Relaxed structures from a DFT study of these cases:
- bis(cyclopentadienyl)dihydridomolybdenum adsorbed on a full inhibitor layer of aniline (bound by aniline → C6H6N* + ½ H2; 4.5 per nm²) on bare TiN(100)
- the reaction MoCp2H2 → MoH2(C5H5)* + C5H5* (MoCp2H2 = bis(cyclopentadienyl)dihydridomolybdenum) at a full inhibitor layer of aniline (bound by aniline → C6H6N* + ½ H2; 4.5 per nm²) on bare TiN(100)
- the reaction [C6H6N]* + MoCp2H2 → H* + [C6H6N]MoH(C5H5)2 (MoCp2H2 = bis(cyclopentadienyl)dihydridomolybdenum) at a full inhibitor layer of aniline (bound by aniline → C6H6N* + ½ H2; 4.5 per nm²) on bare TiN(100)
- bis(cyclopentadienyl)dihydridomolybdenum adsorbed on a full inhibitor layer of aniline (bound by aniline → C6H6N* + ½ H2; 4.5 per nm²), less one molecule per cell, on bare TiN(100)
- the reaction [C6H5N]H* + MoCp2H2 → [C6H5N]MoH(C5H5)2* + H2 (MoCp2H2 = bis(cyclopentadienyl)dihydridomolybdenum) at a full inhibitor layer of aniline (bound by aniline → C6H6N* + ½ H2; 4.5 per nm²), less one molecule per cell, on bare TiN(100)

They can include metastable forms and reference structures, such as a clean host or a free molecule. Learned potentials proposed many of the starting structures, and made any amorphous part.

A slab (C58H60MoN88Ti80), relaxed in r2SCAN+rVV10 with the first 80 atoms held:
287
Lattice="13.3585 0 0 0 13.3585 0 0 0 30" pbc="T T F"
N 0 0 6
N 6.679 0 6
Ti 4.676 0.668 6
Ti 11.355 0.668 6
N 2.672 1.336 6
N 9.351 1.336 6
Ti 0.668 2.004 6
Ti 7.347 2.004 6
N 5.343 2.672 6
N 12.023 2.672 6
Ti 3.34 3.34 6
Ti 10.019 3.34 6
N 1.336 4.008 6
N 8.015 4.008 6
Ti 6.011 4.676 6
Ti 12.691 4.676 6
N 4.008 5.343 6
N 10.687 5.343 6
Ti 2.004 6.011 6
Ti 8.683 6.011 6
N 0 6.679 6
N 6.679 6.679 6
Ti 4.676 7.347 6
Ti 11.355 7.347 6
N 2.672 8.015 6
N 9.351 8.015 6
Ti 0.668 8.683 6
Ti 7.347 8.683 6
N 5.343 9.351 6
N 12.023 9.351 6
Ti 3.34 10.019 6
Ti 10.019 10.019 6
N 1.336 10.687 6
N 8.015 10.687 6
Ti 6.011 11.355 6
Ti 12.691 11.355 6
N 4.008 12.023 6
N 10.687 12.023 6
Ti 2.004 12.691 6
Ti 8.683 12.691 6
Ti 0 0 8.112
Ti 6.679 0 8.112
N 4.676 0.668 8.112
N 11.355 0.668 8.112
Ti 2.672 1.336 8.112
Ti 9.351 1.336 8.112
N 0.668 2.004 8.112
N 7.347 2.004 8.112
Ti 5.343 2.672 8.112
Ti 12.023 2.672 8.112
N 3.34 3.34 8.112
N 10.019 3.34 8.112
Ti 1.336 4.008 8.112
Ti 8.015 4.008 8.112
N 6.011 4.676 8.112
N 12.691 4.676 8.112
Ti 4.008 5.343 8.112
Ti 10.687 5.343 8.112
N 2.004 6.011 8.112
N 8.683 6.011 8.112
Ti 0 6.679 8.112
Ti 6.679 6.679 8.112
N 4.676 7.347 8.112
N 11.355 7.347 8.112
Ti 2.672 8.015 8.112
Ti 9.351 8.015 8.112
N 0.668 8.683 8.112
N 7.347 8.683 8.112
Ti 5.343 9.351 8.112
Ti 12.023 9.351 8.112
N 3.34 10.019 8.112
N 10.019 10.019 8.112
Ti 1.336 10.687 8.112
Ti 8.015 10.687 8.112
N 6.011 11.355 8.112
N 12.691 11.355 8.112
Ti 4.008 12.023 8.112
Ti 10.687 12.023 8.112
N 2.004 12.691 8.112
N 8.683 12.691 8.112
Ti 4.698 0.652 10.224
Ti 11.379 0.651 10.222
N 2.678 1.329 10.238
N 9.357 1.329 10.237
Ti 0.671 2.003 10.233
Ti 7.349 2.003 10.231
N 5.338 2.678 10.241
N 12.018 2.678 10.242
Ti 3.311 3.353 10.222
Ti 9.991 3.355 10.223
Ti 6.057 4.686 10.229
Ti 12.735 4.687 10.23
N 4.008 5.343 10.248
N 10.687 5.343 10.249
Ti 1.96 6.005 10.22
Ti 8.64 6.004 10.222
Ti 4.7 7.332 10.221
Ti 11.379 7.33 10.222
N 2.678 8.009 10.237
N 9.357 8.008 10.237
Ti 0.67 8.682 10.231
Ti 7.35 8.682 10.231
N 5.338 9.358 10.241
N 12.017 9.357 10.241
Ti 3.311 10.034 10.222
Ti 9.991 10.033 10.223
Ti 6.056 11.366 10.23
Ti 12.736 11.365 10.229
N 4.008 12.023 10.249
N 10.687 12.022 10.249
Ti 1.961 12.686 10.222
Ti 8.64 12.683 10.221
N 6.676 0.006 10.259
N 13.356 0.006 10.258
N 1.338 4.002 10.255
N 8.018 4.001 10.256
N 6.677 6.685 10.259
N 13.356 6.686 10.259
N 1.339 10.681 10.254
N 8.018 10.681 10.255
Ti 2.659 1.342 12.231
Ti 9.343 1.342 12.224
Ti 5.354 2.664 12.223
Ti 12.033 2.663 12.225
Ti 4.002 5.347 12.235
Ti 10.681 5.345 12.239
Ti 2.663 8.021 12.224
Ti 9.342 8.021 12.224
Ti 5.353 9.342 12.224
Ti 12.032 9.342 12.224
Ti 4.002 12.025 12.239
Ti 10.68 12.024 12.238
N 4.646 0.669 12.328
N 11.324 0.668 12.325
N 0.67 2.007 12.334
N 7.351 2.006 12.331
N 3.363 3.334 12.329
N 10.04 3.331 12.336
N 6.004 4.679 12.346
N 12.686 4.68 12.343
N 2.016 6.017 12.324
N 8.695 6.015 12.325
N 4.646 7.348 12.326
N 11.326 7.347 12.329
N 0.671 8.685 12.331
N 7.351 8.685 12.329
N 3.361 10.011 12.334
N 10.04 10.01 12.335
N 6.005 11.358 12.344
N 12.685 11.358 12.339
N 2.014 12.695 12.324
N 8.695 12.694 12.325
Ti 1.374 4.009 12.527
Ti 8.05 4.003 12.537
Ti 6.648 6.665 12.516
Ti 13.33 6.668 12.525
Ti 1.372 10.682 12.534
Ti 8.05 10.681 12.536
Ti 6.651 13.346 12.524
Ti 13.328 13.345 12.52
H 9.528 1.747 14.443
H 3.024 1.854 14.383
H 9.558 8.435 14.438
H 2.898 8.461 14.445
N 6.591 0.176 14.491
N 13.249 0.16 14.487
N 1.463 4.045 14.495
N 8.116 4.043 14.501
N 6.589 6.862 14.485
N 13.277 6.853 14.495
N 1.44 10.729 14.494
N 8.118 10.715 14.5
H 11.806 4.607 14.608
H 11.85 11.224 14.605
H 5.187 11.251 14.639
H 5.107 4.619 14.668
H 0.443 0.965 14.776
H 7.143 0.986 14.767
H 1.054 4.911 14.842
H 7.728 4.93 14.82
H 0.486 7.651 14.779
H 7.155 7.667 14.75
H 1.043 11.613 14.81
H 7.724 11.599 14.821
C 2.53 2.025 15.338
C 9.138 2.031 15.419
C 2.502 8.742 15.421
C 9.172 8.718 15.416
C 1.781 3.205 15.527
C 11.888 11.781 15.536
C 8.444 3.249 15.567
C 11.892 5.141 15.55
C 5.219 5.17 15.598
C 12.648 6.329 15.603
C 5.971 6.363 15.608
C 1.784 9.945 15.563
C 8.463 9.927 15.565
C 5.236 11.813 15.567
C 5.951 13.026 15.6
C 12.594 12.999 15.582
H 3.357 0.243 16.187
H 9.962 0.285 16.34
H 10.049 6.999 16.341
C 2.793 1.146 16.38
H 3.38 7.029 16.357
C 9.442 1.221 16.503
C 9.509 7.924 16.503
C 2.833 7.951 16.512
H 10.822 3.647 16.643
H 10.873 10.258 16.639
H 4.187 3.691 16.749
C 11.359 4.584 16.705
H 4.193 10.317 16.684
C 11.36 11.222 16.692
C 4.696 11.274 16.727
C 6.046 0.337 16.838
C 12.673 0.299 16.825
C 1.368 3.49 16.849
C 4.724 4.632 16.779
C 6.133 7.023 16.844
H 6.566 1.287 16.879
H 13.173 1.259 16.871
C 8.11 3.631 16.885
C 12.798 6.951 16.86
H 13.355 7.879 16.92
H 6.672 7.963 16.866
C 1.439 10.329 16.879
C 8.133 10.309 16.885
H 0.812 4.402 17.038
H 7.6 4.576 17.041
H 7.604 11.244 17.04
H 0.903 11.261 17.026
C 2.35 1.432 17.664
C 9.094 1.615 17.79
C 2.479 8.348 17.796
C 9.171 8.321 17.791
C 1.651 2.619 17.887
C 11.535 5.201 17.939
C 4.819 11.936 17.944
C 11.48 11.869 17.917
C 8.436 2.832 17.967
C 4.939 5.273 17.996
C 12.256 6.392 18.004
C 5.636 6.48 18.013
C 1.786 9.546 17.965
C 8.487 9.524 17.968
C 12.134 13.097 17.969
C 5.493 13.155 17.986
H 2.553 0.741 18.473
H 9.332 0.981 18.634
H 2.731 7.729 18.647
H 9.439 7.701 18.637
H 11.112 4.756 18.833
H 11.068 11.418 18.812
H 4.395 11.505 18.843
H 5.586 0.338 18.922
H 12.223 0.272 18.91
H 1.304 2.861 18.885
H 4.578 4.841 18.919
H 5.799 7.005 18.948
H 8.162 3.161 18.964
H 12.404 6.891 18.955
H 1.505 9.873 18.961
H 8.22 9.856 18.965
H 2.34 5.059 19.109
H 3.78 2.88 19.527
C 2.065 5.368 20.105
H 0.065 4.389 20.41
C 3.76 2.769 20.599
H 3.751 6.736 20.701
C 0.862 5.007 20.791
H 1.958 1.459 20.931
C 2.814 6.26 20.941
C 2.791 2.012 21.335
H 5.595 3.878 21.278
C 4.721 3.295 21.521
Mo 2.674 4.213 21.927
C 0.87 5.691 22.038
C 2.057 6.456 22.128
C 3.171 2.067 22.704
C 4.345 2.848 22.817
H 0.108 5.624 22.797
H 2.348 7.065 22.967
H 1.619 3.768 23.158
H 3.343 4.902 23.305
H 2.642 1.608 23.522
H 4.858 3.08 23.736

A slab (C58H60MoN88Ti80), relaxed in r2SCAN+rVV10 with the first 80 atoms held:
287
Lattice="13.3585 0 0 0 13.3585 0 0 0 30" pbc="T T F"
N 0 0 6
N 6.679 0 6
Ti 4.676 0.668 6
Ti 11.355 0.668 6
N 2.672 1.336 6
N 9.351 1.336 6
Ti 0.668 2.004 6
Ti 7.347 2.004 6
N 5.343 2.672 6
N 12.023 2.672 6
Ti 3.34 3.34 6
Ti 10.019 3.34 6
N 1.336 4.008 6
N 8.015 4.008 6
Ti 6.011 4.676 6
Ti 12.691 4.676 6
N 4.008 5.343 6
N 10.687 5.343 6
Ti 2.004 6.011 6
Ti 8.683 6.011 6
N 0 6.679 6
N 6.679 6.679 6
Ti 4.676 7.347 6
Ti 11.355 7.347 6
N 2.672 8.015 6
N 9.351 8.015 6
Ti 0.668 8.683 6
Ti 7.347 8.683 6
N 5.343 9.351 6
N 12.023 9.351 6
Ti 3.34 10.019 6
Ti 10.019 10.019 6
N 1.336 10.687 6
N 8.015 10.687 6
Ti 6.011 11.355 6
Ti 12.691 11.355 6
N 4.008 12.023 6
N 10.687 12.023 6
Ti 2.004 12.691 6
Ti 8.683 12.691 6
Ti 0 0 8.112
Ti 6.679 0 8.112
N 4.676 0.668 8.112
N 11.355 0.668 8.112
Ti 2.672 1.336 8.112
Ti 9.351 1.336 8.112
N 0.668 2.004 8.112
N 7.347 2.004 8.112
Ti 5.343 2.672 8.112
Ti 12.023 2.672 8.112
N 3.34 3.34 8.112
N 10.019 3.34 8.112
Ti 1.336 4.008 8.112
Ti 8.015 4.008 8.112
N 6.011 4.676 8.112
N 12.691 4.676 8.112
Ti 4.008 5.343 8.112
Ti 10.687 5.343 8.112
N 2.004 6.011 8.112
N 8.683 6.011 8.112
Ti 0 6.679 8.112
Ti 6.679 6.679 8.112
N 4.676 7.347 8.112
N 11.355 7.347 8.112
Ti 2.672 8.015 8.112
Ti 9.351 8.015 8.112
N 0.668 8.683 8.112
N 7.347 8.683 8.112
Ti 5.343 9.351 8.112
Ti 12.023 9.351 8.112
N 3.34 10.019 8.112
N 10.019 10.019 8.112
Ti 1.336 10.687 8.112
Ti 8.015 10.687 8.112
N 6.011 11.355 8.112
N 12.691 11.355 8.112
Ti 4.008 12.023 8.112
Ti 10.687 12.023 8.112
N 2.004 12.691 8.112
N 8.683 12.691 8.112
Ti 4.699 0.651 10.223
Ti 11.379 0.651 10.222
N 2.678 1.329 10.238
N 9.357 1.329 10.238
Ti 0.671 2.003 10.232
Ti 7.35 2.003 10.232
N 5.338 2.677 10.241
N 12.018 2.678 10.242
Ti 3.311 3.353 10.222
Ti 9.99 3.354 10.223
Ti 6.056 4.686 10.229
Ti 12.735 4.687 10.23
N 4.008 5.343 10.248
N 10.687 5.343 10.248
Ti 1.961 6.005 10.221
Ti 8.641 6.004 10.221
Ti 4.7 7.331 10.221
Ti 11.38 7.33 10.222
N 2.678 8.009 10.238
N 9.358 8.009 10.237
Ti 0.67 8.682 10.232
Ti 7.35 8.683 10.231
N 5.338 9.357 10.242
N 12.018 9.357 10.241
Ti 3.311 10.034 10.223
Ti 9.991 10.034 10.222
Ti 6.056 11.366 10.23
Ti 12.736 11.365 10.229
N 4.007 12.022 10.249
N 10.687 12.022 10.249
Ti 1.961 12.685 10.222
Ti 8.64 12.684 10.222
N 6.676 0.006 10.26
N 13.356 0.006 10.258
N 1.339 4.002 10.255
N 8.018 4.001 10.255
N 6.677 6.686 10.258
N 13.356 6.686 10.26
N 1.339 10.681 10.255
N 8.018 10.681 10.255
Ti 2.66 1.342 12.229
Ti 9.343 1.342 12.225
Ti 5.353 2.663 12.223
Ti 12.033 2.663 12.225
Ti 4.003 5.346 12.237
Ti 10.681 5.345 12.238
Ti 2.664 8.021 12.225
Ti 9.343 8.021 12.224
Ti 5.353 9.343 12.225
Ti 12.032 9.342 12.224
Ti 4.001 12.025 12.239
Ti 10.68 12.024 12.238
N 4.646 0.669 12.328
N 11.324 0.669 12.326
N 0.67 2.006 12.33
N 7.35 2.006 12.331
N 3.362 3.334 12.33
N 10.04 3.332 12.336
N 6.005 4.679 12.341
N 12.685 4.68 12.344
N 2.016 6.017 12.325
N 8.695 6.016 12.324
N 4.647 7.348 12.327
N 11.327 7.348 12.328
N 0.671 8.685 12.331
N 7.352 8.686 12.328
N 3.361 10.011 12.335
N 10.041 10.011 12.334
N 6.005 11.358 12.344
N 12.684 11.358 12.339
N 2.015 12.696 12.324
N 8.695 12.695 12.325
Ti 1.371 4.006 12.529
Ti 8.049 4.003 12.536
Ti 6.652 6.669 12.512
Ti 13.33 6.668 12.526
Ti 1.37 10.682 12.533
Ti 8.05 10.68 12.535
Ti 6.651 13.346 12.524
Ti 13.328 13.347 12.52
H 2.994 1.824 14.383
H 9.574 8.444 14.439
N 6.592 0.176 14.492
N 13.255 0.168 14.486
H 9.546 1.768 14.452
N 1.446 4.029 14.493
N 8.107 4.045 14.499
N 6.6 6.867 14.482
N 13.275 6.854 14.496
H 2.865 8.451 14.455
N 1.431 10.732 14.494
N 8.118 10.714 14.499
H 5.119 4.632 14.61
H 11.801 4.61 14.617
H 5.169 11.261 14.627
H 11.825 11.251 14.609
H 0.461 0.966 14.772
H 7.148 0.983 14.771
H 1.038 4.896 14.839
H 7.714 4.931 14.815
H 0.484 7.652 14.777
H 7.174 7.662 14.761
H 1.036 11.619 14.805
H 7.723 11.597 14.821
C 2.522 2.017 15.346
C 9.146 2.046 15.426
C 2.482 8.745 15.431
C 9.176 8.719 15.415
C 1.774 3.198 15.53
C 5.192 5.182 15.544
C 11.88 11.805 15.542
C 8.436 3.255 15.568
C 11.891 5.146 15.558
C 12.648 6.333 15.606
C 5.952 6.368 15.587
C 8.46 9.924 15.563
C 1.771 9.954 15.568
C 5.232 11.812 15.56
C 5.958 13.018 15.601
C 12.605 13.012 15.586
H 3.376 0.255 16.21
H 10.051 6.998 16.339
H 9.996 0.317 16.355
C 2.813 1.16 16.399
H 3.353 7.035 16.373
C 9.459 1.244 16.513
C 9.506 7.92 16.5
C 2.814 7.961 16.526
H 4.098 3.713 16.648
H 10.848 10.296 16.648
H 10.822 3.655 16.657
C 4.642 4.647 16.7
C 11.36 4.592 16.715
H 4.185 10.313 16.668
C 4.698 11.264 16.719
C 11.351 11.252 16.7
C 6.072 0.312 16.846
C 12.709 0.305 16.831
C 6.087 7.014 16.834
H 6.601 1.256 16.895
H 13.231 1.253 16.879
C 1.385 3.502 16.854
C 8.084 3.633 16.884
C 12.799 6.959 16.861
H 6.644 7.942 16.883
H 13.354 7.889 16.919
C 1.433 10.348 16.882
C 8.12 10.3 16.882
H 0.827 4.416 17.033
H 7.554 4.567 17.034
H 7.588 11.233 17.038
H 0.901 11.283 17.025
C 2.403 1.475 17.688
C 9.101 1.637 17.798
C 9.157 8.311 17.787
C 2.471 8.371 17.809
C 1.701 2.66 17.906
C 11.539 5.211 17.948
C 4.805 5.286 17.925
C 4.841 11.908 17.943
C 11.493 11.892 17.926
C 8.418 2.841 17.969
C 12.26 6.402 18.008
C 5.529 6.475 17.978
C 8.469 9.511 17.964
C 1.782 9.572 17.972
C 5.528 13.119 17.994
C 12.17 13.108 17.978
H 2.627 0.803 18.507
H 9.348 1.01 18.645
H 9.421 7.688 18.633
H 2.731 7.761 18.665
H 11.119 4.767 18.843
H 4.367 4.861 18.818
H 11.081 11.445 18.823
H 4.423 11.467 18.84
H 5.642 0.286 18.936
H 12.282 0.276 18.92
H 1.4 2.921 18.914
H 5.66 6.999 18.92
H 8.132 3.165 18.964
H 12.407 6.907 18.957
H 8.194 9.839 18.961
H 1.507 9.908 18.966
H 2.045 5.305 19.094
H 4.316 2.649 19.414
C 1.978 5.43 20.163
C 4.323 2.726 20.49
H 13.341 4.57 20.638
H 3.886 6.474 20.699
H 5.564 4.544 20.898
C 0.873 5.072 20.979
C 2.944 6.055 21.018
H 3.139 0.945 21.117
H 1.607 2.834 21.187
C 4.981 3.722 21.283
C 3.725 1.807 21.394
Mo 2.787 3.927 21.687
C 1.147 5.46 22.313
C 2.431 6.071 22.356
C 4.002 2.224 22.718
C 4.777 3.414 22.667
H 2.039 3.445 23.114
H 0.499 5.302 23.159
H 2.899 6.506 23.223
H 5.174 3.95 23.514
H 3.663 1.733 23.615

A slab (C52H54MoN87Ti80), relaxed in r2SCAN+rVV10 with the first 80 atoms held:
274
Lattice="13.3585 0 0 0 13.3585 0 0 0 30" pbc="T T F"
N 0 0 6
N 6.679 0 6
Ti 4.676 0.668 6
Ti 11.355 0.668 6
N 2.672 1.336 6
N 9.351 1.336 6
Ti 0.668 2.004 6
Ti 7.347 2.004 6
N 5.343 2.672 6
N 12.023 2.672 6
Ti 3.34 3.34 6
Ti 10.019 3.34 6
N 1.336 4.008 6
N 8.015 4.008 6
Ti 6.011 4.676 6
Ti 12.691 4.676 6
N 4.008 5.343 6
N 10.687 5.343 6
Ti 2.004 6.011 6
Ti 8.683 6.011 6
N 0 6.679 6
N 6.679 6.679 6
Ti 4.676 7.347 6
Ti 11.355 7.347 6
N 2.672 8.015 6
N 9.351 8.015 6
Ti 0.668 8.683 6
Ti 7.347 8.683 6
N 5.343 9.351 6
N 12.023 9.351 6
Ti 3.34 10.019 6
Ti 10.019 10.019 6
N 1.336 10.687 6
N 8.015 10.687 6
Ti 6.011 11.355 6
Ti 12.691 11.355 6
N 4.008 12.023 6
N 10.687 12.023 6
Ti 2.004 12.691 6
Ti 8.683 12.691 6
Ti 0 0 8.112
Ti 6.679 0 8.112
N 4.676 0.668 8.112
N 11.355 0.668 8.112
Ti 2.672 1.336 8.112
Ti 9.351 1.336 8.112
N 0.668 2.004 8.112
N 7.347 2.004 8.112
Ti 5.343 2.672 8.112
Ti 12.023 2.672 8.112
N 3.34 3.34 8.112
N 10.019 3.34 8.112
Ti 1.336 4.008 8.112
Ti 8.015 4.008 8.112
N 6.011 4.676 8.112
N 12.691 4.676 8.112
Ti 4.008 5.343 8.112
Ti 10.687 5.343 8.112
N 2.004 6.011 8.112
N 8.683 6.011 8.112
Ti 0 6.679 8.112
Ti 6.679 6.679 8.112
N 4.676 7.347 8.112
N 11.355 7.347 8.112
Ti 2.672 8.015 8.112
Ti 9.351 8.015 8.112
N 0.668 8.683 8.112
N 7.347 8.683 8.112
Ti 5.343 9.351 8.112
Ti 12.023 9.351 8.112
N 3.34 10.019 8.112
N 10.019 10.019 8.112
Ti 1.336 10.687 8.112
Ti 8.015 10.687 8.112
N 6.011 11.355 8.112
N 12.691 11.355 8.112
Ti 4.008 12.023 8.112
Ti 10.687 12.023 8.112
N 2.004 12.691 8.112
N 8.683 12.691 8.112
N 0 0.005 10.24
Ti 4.702 0.654 10.219
Ti 11.36 0.657 10.222
N 2.678 1.329 10.238
N 9.352 1.332 10.246
Ti 0.677 2.026 10.225
N 5.34 2.678 10.245
N 12.017 2.676 10.242
Ti 3.316 3.353 10.221
Ti 9.991 3.355 10.226
Ti 6.057 4.686 10.232
Ti 12.729 4.683 10.23
N 10.685 5.342 10.248
Ti 1.958 5.999 10.22
Ti 8.638 5.999 10.221
Ti 4.697 7.331 10.219
Ti 11.378 7.327 10.217
N 2.677 8.006 10.233
N 9.356 8.01 10.236
Ti 0.671 8.678 10.227
Ti 7.35 8.685 10.225
N 12.015 9.349 10.236
N 5.339 9.358 10.239
Ti 3.311 10.033 10.221
Ti 9.991 10.04 10.22
Ti 12.732 11.342 10.225
Ti 6.055 11.371 10.237
N 4.012 12.022 10.244
N 10.688 12.022 10.247
Ti 1.98 12.675 10.232
Ti 8.641 12.685 10.227
N 6.678 0.01 10.269
Ti 7.352 2.005 10.252
N 1.338 4.006 10.255
N 8.016 3.999 10.265
N 4.008 5.344 10.25
N 6.676 6.687 10.258
N 13.354 6.682 10.258
N 1.339 10.679 10.258
N 8.018 10.684 10.256
Ti 2.667 1.347 12.224
Ti 9.357 1.339 12.237
Ti 5.349 2.669 12.229
Ti 12.034 2.654 12.231
Ti 4.001 5.347 12.239
Ti 10.678 5.338 12.237
Ti 2.661 8.017 12.22
Ti 9.347 8.02 12.219
Ti 5.351 9.349 12.219
Ti 12.03 9.347 12.22
Ti 3.983 12.024 12.239
Ti 10.698 12.031 12.244
N 4.642 0.673 12.314
N 11.35 0.666 12.315
N 0.67 2.001 12.339
N 3.361 3.331 12.339
N 10.04 3.323 12.348
N 5.999 4.685 12.342
N 12.68 4.675 12.344
N 2.013 6.017 12.318
N 8.694 6.022 12.314
N 4.643 7.348 12.321
N 11.322 7.345 12.322
N 0.667 8.674 12.324
N 7.356 8.696 12.316
N 3.356 10.009 12.335
N 10.045 10.013 12.334
N 12.69 11.343 12.33
N 6.007 11.356 12.343
N 8.695 12.703 12.335
Ti 13.348 13.344 12.265
N 7.345 2.013 12.39
N 2.007 12.695 12.364
Ti 1.365 3.995 12.529
Ti 6.65 6.695 12.495
Ti 13.322 6.662 12.512
Ti 1.362 10.664 12.528
Ti 8.064 10.684 12.52
Ti 6.635 13.328 12.539
Ti 8.042 4.014 12.564
H 2.905 8.313 14.391
N 6.404 0.053 14.527
H 2.599 1.672 14.505
N 1.461 4.103 14.493
N 8.158 4.321 14.513
N 13.246 6.83 14.485
N 6.614 7.018 14.463
H 9.66 8.51 14.46
N 1.414 10.596 14.52
N 8.167 10.756 14.495
H 5.313 4.697 14.636
H 8.058 5.329 14.629
H 5.313 10.949 14.567
H 11.8 4.562 14.657
H 7.106 7.874 14.707
H 6.687 0.981 14.831
H 1.112 5.021 14.769
H 0.443 7.64 14.756
H 7.715 11.617 14.802
H 0.804 13.253 14.82
C 13.101 0.065 14.942
H 0.998 11.425 14.927
H 8.384 1.726 14.996
H 12.181 11.367 15.014
C 12.535 1.355 15.13
H 13.081 2.286 15.108
C 12.069 12.435 15.115
C 11.159 1.202 15.399
C 2.483 8.56 15.364
C 9.296 8.814 15.44
C 10.856 13.156 15.39
C 2.429 2.108 15.488
C 1.773 9.762 15.549
C 5.254 11.48 15.509
H 9.884 12.706 15.54
H 10.465 2.005 15.566
C 1.85 3.385 15.592
C 11.905 5.109 15.59
C 5.325 5.27 15.558
C 12.636 6.314 15.605
C 5.987 6.512 15.578
C 8.569 10.014 15.573
C 5.776 12.787 15.591
C 8.21 3.726 15.745
C 8.304 2.336 15.89
H 3.316 6.793 16.23
H 10.163 7.104 16.384
C 2.787 7.717 16.423
H 3.189 0.377 16.481
C 9.625 8.032 16.535
H 4.399 9.817 16.546
C 2.776 1.369 16.605
C 4.761 10.833 16.635
H 4.367 3.732 16.691
C 4.823 4.714 16.724
C 5.692 0.071 16.844
H 10.869 3.633 16.75
C 11.405 4.572 16.769
H 8.127 5.577 16.845
C 12.783 6.969 16.844
C 6.058 7.199 16.807
H 6.551 8.166 16.84
H 6.007 1.103 16.925
C 1.648 3.89 16.895
C 8.174 4.498 16.925
H 13.306 7.917 16.867
C 1.438 10.093 16.881
C 8.248 10.416 16.891
H 1.198 4.871 17.011
H 7.678 11.331 17.032
Mo 12.257 0.127 17.103
C 8.347 1.744 17.145
H 0.909 11.026 17.056
H 0.499 13.012 17.097
H 8.423 0.665 17.218
H 13.118 1.533 17.367
C 2.443 8.066 17.723
C 9.279 8.437 17.82
C 2.589 1.895 17.879
C 4.926 5.39 17.935
C 1.781 9.272 17.94
C 4.752 11.461 17.875
C 2.019 3.158 18.009
C 11.595 5.214 17.988
C 12.283 6.423 18.011
C 5.54 6.64 17.962
C 8.602 9.643 17.985
C 5.212 12.771 17.963
C 8.176 3.902 18.169
H 9.764 12.401 18.214
C 8.255 2.515 18.297
H 11.898 10.778 18.358
H 2.691 7.406 18.544
C 10.746 12.696 18.55
C 11.879 11.824 18.623
H 9.537 7.82 18.672
H 4.379 10.938 18.747
H 2.862 1.314 18.752
H 4.537 4.942 18.842
H 11.202 4.777 18.898
H 12.429 6.953 18.947
H 5.62 7.19 18.894
H 1.513 9.57 18.948
H 5.184 13.3 18.91
C 11.14 0.637 19.005
H 1.851 3.582 18.994
H 8.325 9.98 18.978
H 10.516 1.512 19.078
H 8.114 4.528 19.052
C 12.962 12.587 19.137
H 8.242 2.047 19.273
H 0.607 12.227 19.303
C 12.514 0.553 19.366
H 13.121 1.366 19.73
